Relaxed structures: Cmc21 Sr2Nb2O7(010) on P42/mnm SnO2(110)

3 cells of Sr2Nb2O7(010) on 3 of SnO2(110), with [10-1] along [1-10]; the film is strained by −1.2% and −3.7% in the plane and +2.2% along its normal. The learned potential PET-MAD placed the film on the substrate, for up to three pairs of terminations. DFT then relaxed up to 6 Å on each side of the interface, with the rest of the substrate held and the rest of the film rigid, and the same atoms of each slab alone.

The interface (24 Nb, 156 O, 36 Sn and 24 Sr atoms), relaxed in r2SCAN+rVV10:
240
Lattice="0 6.7203 0 -9.6145 0 0 0 0 60.48" pbc="T T F"
O -6.411 0 6.754
O -3.206 0 6.754
O -0.001 0 6.754
O -8.012 2.111 7.927
O -4.807 2.111 7.927
O -1.602 2.111 7.927
O -8.013 4.6 7.924
O -4.808 4.6 7.924
O -1.603 4.6 7.924
Sn -8.012 6.716 7.919
Sn -4.808 6.716 7.919
Sn -1.603 6.716 7.919
Sn -6.411 3.356 8.19
Sn -3.206 3.356 8.19
Sn -0.001 3.356 8.19
O -9.613 6.716 9.367
O -6.408 6.716 9.367
O -3.203 6.716 9.367
O -6.41 3.359 10.183
O -3.205 3.359 10.183
O -0.001 3.359 10.183
Sn -6.41 6.718 11.413
Sn -3.205 6.718 11.413
Sn 0 6.718 11.413
O -8.012 1.313 11.46
O -4.807 1.313 11.46
O -1.602 1.313 11.46
Sn -8.012 3.358 11.502
Sn -4.808 3.358 11.502
Sn -1.603 3.358 11.502
O -8.012 5.403 11.461
O -4.807 5.403 11.461
O -1.603 5.403 11.461
O -6.41 3.36 12.759
O -3.205 3.36 12.759
O 0 3.36 12.759
O -6.41 0 13.507
O -3.205 0 13.507
O 0 0 13.507
Sn -8.012 0 14.813
Sn -4.807 0 14.813
Sn -1.602 0 14.813
O -8.012 2.054 14.813
O -4.807 2.054 14.813
O -1.602 2.054 14.813
Sn -6.41 3.36 14.813
Sn -3.205 3.36 14.813
Sn 0 3.36 14.813
O -8.012 4.666 14.813
O -4.807 4.666 14.813
O -1.602 4.666 14.813
O -6.41 0 16.119
O -3.205 0 16.119
O 0 0 16.119
O -6.41 3.36 16.867
O -3.205 3.36 16.867
O 0 3.36 16.867
Sn -6.41 0 18.173
Sn -3.205 0 18.173
Sn 0 0 18.173
O -8.012 1.306 18.173
O -4.807 1.306 18.173
O -1.602 1.306 18.173
Sn -8.012 3.36 18.173
Sn -4.807 3.36 18.173
Sn -1.602 3.36 18.173
O -8.012 5.414 18.173
O -4.807 5.414 18.173
O -1.602 5.414 18.173
O -6.41 3.36 19.48
O -3.205 3.36 19.48
O 0 3.36 19.48
O -6.41 0 20.227
O -3.205 0 20.227
O 0 0 20.227
Sn -4.815 0.001 21.465
O -8.008 2.044 21.503
O -4.824 2.049 21.527
O -1.595 2.042 21.514
Sn -3.203 3.347 21.485
Sn -6.426 3.365 21.532
O -8.022 4.674 21.515
O -1.595 4.659 21.549
Sn -8.06 0 21.565
Sn -9.605 3.347 21.559
O -4.811 4.669 21.553
Sn -1.559 6.711 21.571
O -6.421 6.714 22.828
O -3.228 6.72 22.807
O 0 0.018 22.946
O -3.192 3.282 23.484
O -9.561 3.311 23.613
O -6.478 3.371 23.572
Sn -6.457 0.012 24.809
Sn -4.811 3.317 24.78
Sn -1.606 3.39 24.839
Sn -3.227 6.709 24.785
O -4.811 1.247 24.915
O -1.629 5.474 24.892
Sn -8.009 3.345 25.138
O -8.005 5.438 25.148
O -4.865 5.467 25.106
O -8.042 1.23 25.239
O -1.69 1.279 25.249
Sn -0.058 6.66 25.391
O -3.231 3.6 25.98
O -6.274 3.201 26.134
O -0.111 3.419 26.192
O -0.405 6.562 27.489
O -3.675 2.077 27.898
Sr -4.74 4.279 27.876
O -7.194 4.651 28.015
Sr -1.294 2.349 28.095
O -5.27 6.604 28.332
O -8.522 2.13 28.365
O -2.331 4.57 28.4
Sr -7.636 0.031 29.006
Nb -1.248 5.736 29.16
Nb -4.398 1.185 29.256
Nb -7.688 3.449 29.266
O -5.968 2.443 29.499
O -2.532 0.407 29.592
O -9.341 4.601 29.581
O -0.042 0.345 30.654
O -3.507 2.67 30.72
O -6.757 4.944 30.73
O -1.838 4.992 31.114
O -4.97 0.439 31.161
O -8.177 2.714 31.188
Nb -9.161 1.363 32.135
Nb -2.768 3.62 32.09
Sr -9.181 4.749 32.234
Nb -5.964 5.834 32.156
Sr -2.747 0.281 32.272
Sr -5.915 2.503 32.254
O -1.108 2.542 32.314
O -7.471 0.36 32.402
O -4.322 4.794 32.404
O -0.388 0.188 33.484
O -3.593 2.428 33.484
O -6.798 4.668 33.484
O -5.199 0.189 33.872
O -8.404 2.429 33.872
O -1.995 4.669 33.872
O -2.709 0.322 34.982
O -5.914 2.562 34.982
O -9.119 4.802 34.982
Sr -7.568 0.261 35.079
Sr -1.158 2.501 35.079
Sr -4.363 4.741 35.079
Nb -4.393 1.361 35.24
Nb -7.597 3.601 35.24
Nb -1.188 5.841 35.24
O -0.187 0.471 36.198
O -3.392 2.711 36.198
O -6.596 4.951 36.198
O -5.035 0.408 36.673
O -8.24 2.648 36.673
O -1.831 4.888 36.673
O -7.557 0.254 37.78
O -1.147 2.494 37.78
O -4.352 4.734 37.78
Nb -9.274 1.224 38.069
Nb -2.864 3.464 38.069
Nb -6.069 5.704 38.069
O -0.532 0.006 39.099
O -3.737 2.247 39.099
O -6.942 4.487 39.099
Sr -6.181 2.193 39.368
Sr -9.386 4.433 39.368
Sr -2.976 6.673 39.368
O -8.594 2.161 39.53
O -2.185 4.401 39.53
O -5.389 6.641 39.53
O -2.185 1.04 41.448
O -5.389 3.28 41.448
O -8.594 5.52 41.448
Sr -9.384 1.071 41.608
Sr -2.975 3.311 41.608
Sr -6.18 5.551 41.608
O -6.94 1.124 41.877
O -0.531 3.364 41.877
O -3.735 5.604 41.877
Nb -2.862 0.1 42.908
Nb -6.066 2.34 42.908
Nb -9.271 4.58 42.908
O -4.353 1.372 43.196
O -7.558 3.612 43.196
O -1.148 5.852 43.196
O -1.834 1.53 44.305
O -5.039 3.77 44.305
O -8.244 6.01 44.305
O -6.594 1.591 44.779
O -0.184 3.831 44.779
O -3.389 6.071 44.779
Nb -7.599 0.242 45.736
Nb -1.189 2.483 45.736
Nb -4.394 4.723 45.736
Sr -4.362 1.381 45.895
Sr -7.567 3.621 45.895
Sr -1.157 5.861 45.895
O -9.118 1.444 45.991
O -2.709 3.684 45.991
O -5.913 5.924 45.991
O -1.991 1.308 47.106
O -5.195 3.548 47.106
O -8.4 5.788 47.106
O -6.802 1.309 47.493
O -0.392 3.549 47.493
O -3.597 5.789 47.493
O -4.315 1.429 48.611
O -7.519 3.669 48.611
O -1.11 5.909 48.611
Sr -9.162 1.384 48.704
Sr -2.753 3.624 48.704
Sr -5.958 5.865 48.704
Nb -2.763 0.245 48.858
Nb -5.968 2.485 48.858
Nb -9.173 4.725 48.858
O -1.781 1.609 49.791
O -4.986 3.849 49.791
O -8.191 6.089 49.791
O -6.609 1.577 50.335
O -0.2 3.817 50.335
O -3.405 6.058 50.335
O -9.208 1.309 51.374
O -2.798 3.549 51.374
O -6.003 5.789 51.374
Nb -7.694 0.059 51.758
Nb -1.284 2.299 51.758
Nb -4.489 4.54 51.758
Sr -4.591 1.048 52.366
Sr -7.796 3.288 52.366
Sr -1.387 5.528 52.366
O -2.184 1.055 52.694
O -5.389 3.295 52.694
O -8.594 5.535 52.694
O -6.963 1.082 53.066
O -0.554 3.322 53.066
O -3.759 5.563 53.066

The strained slab of Cmc21 Sr2Nb2O7(010) alone (24 Nb, 84 O and 24 Sr atoms), relaxed in r2SCAN+rVV10:
132
Lattice="0 6.7203 0 -9.6145 0 0 0 0 38.4" pbc="T T F"
O -4.098 2.144 6.617
O -7.302 4.384 6.617
O -0.893 6.624 6.617
O -8.927 2.123 6.997
O -2.517 4.363 6.997
O -5.722 6.603 6.997
Sr -1.716 2.117 7.295
Sr -4.921 4.357 7.295
Sr -8.126 6.597 7.295
Nb -4.821 1.131 7.931
Nb -8.026 3.372 7.931
Nb -1.616 5.612 7.931
O -3.133 0.134 8.318
O -6.338 2.374 8.318
O -9.543 4.614 8.318
O -0.552 0.383 9.369
O -3.757 2.623 9.369
O -6.962 4.863 9.369
O -5.334 0.416 9.896
O -8.539 2.656 9.896
O -2.129 4.896 9.896
Nb -9.514 1.302 10.838
Nb -3.104 3.543 10.838
Nb -6.309 5.782 10.838
Sr -3.094 0.201 10.98
Sr -6.299 2.441 10.98
Sr -9.503 4.681 10.98
O -7.861 0.248 11.084
O -1.451 2.489 11.084
O -4.656 4.729 11.084
O -0.733 0.124 12.197
O -3.937 2.364 12.197
O -7.142 4.604 12.197
O -5.544 0.125 12.585
O -8.749 2.365 12.585
O -2.339 4.605 12.585
O -3.054 0.259 13.694
O -6.258 2.499 13.694
O -9.463 4.739 13.694
Sr -7.912 0.197 13.792
Sr -1.503 2.437 13.792
Sr -4.707 4.677 13.792
Nb -4.737 1.298 13.953
Nb -7.942 3.538 13.953
Nb -1.532 5.778 13.953
O -0.531 0.408 14.911
O -3.736 2.648 14.911
O -6.941 4.888 14.911
O -5.38 0.345 15.386
O -8.585 2.585 15.386
O -2.175 4.825 15.386
O -7.901 0.19 16.493
O -1.491 2.43 16.493
O -4.696 4.67 16.493
Nb -0.004 1.161 16.782
Nb -3.209 3.401 16.782
Nb -6.413 5.641 16.782
O -4.082 2.183 17.812
O -7.286 4.423 17.812
O -0.877 6.663 17.812
Sr -6.525 2.129 18.081
Sr -0.116 4.369 18.081
Sr -3.321 6.609 18.081
O -8.939 2.098 18.242
O -2.529 4.338 18.242
O -5.734 6.578 18.242
O -2.529 0.976 20.161
O -5.734 3.216 20.161
O -8.939 5.457 20.161
Sr -0.114 1.007 20.321
Sr -3.319 3.247 20.321
Sr -6.524 5.487 20.321
O -7.285 1.06 20.59
O -0.875 3.3 20.59
O -4.08 5.541 20.59
Nb -3.206 0.037 21.621
Nb -6.411 2.277 21.621
Nb -0.001 4.517 21.621
O -4.697 1.308 21.909
O -7.902 3.548 21.909
O -1.492 5.788 21.909
O -2.178 1.466 23.017
O -5.383 3.706 23.017
O -8.588 5.946 23.017
O -6.939 1.528 23.492
O -0.529 3.768 23.492
O -3.734 6.008 23.492
Nb -7.943 0.179 24.449
Nb -1.533 2.419 24.449
Nb -4.738 4.659 24.449
Sr -4.706 1.317 24.608
Sr -7.911 3.557 24.608
Sr -1.501 5.797 24.608
O -9.463 1.38 24.704
O -3.053 3.62 24.704
O -6.258 5.86 24.704
O -2.335 1.244 25.819
O -5.54 3.484 25.819
O -8.745 5.724 25.819
O -7.146 1.245 26.206
O -0.737 3.485 26.206
O -3.941 5.726 26.206
O -4.659 1.366 27.324
O -7.864 3.606 27.324
O -1.454 5.846 27.324
Sr -9.507 1.321 27.417
Sr -3.097 3.561 27.417
Sr -6.302 5.801 27.417
Nb -3.108 0.181 27.571
Nb -6.312 2.422 27.571
Nb -9.517 4.662 27.571
O -2.126 1.545 28.504
O -5.331 3.785 28.504
O -8.536 6.025 28.504
O -6.954 1.514 29.048
O -0.544 3.754 29.048
O -3.749 5.994 29.048
O -9.552 1.245 30.087
O -3.143 3.485 30.087
O -6.347 5.725 30.087
Nb -1.629 2.236 30.471
Nb -4.833 4.476 30.471
Nb -8.038 6.716 30.471
Sr -4.936 0.984 31.079
Sr -8.141 3.224 31.079
Sr -1.731 5.465 31.079
O -2.529 0.991 31.407
O -5.734 3.231 31.407
O -8.938 5.471 31.407
O -7.308 1.019 31.779
O -0.898 3.259 31.779
O -4.103 5.499 31.779
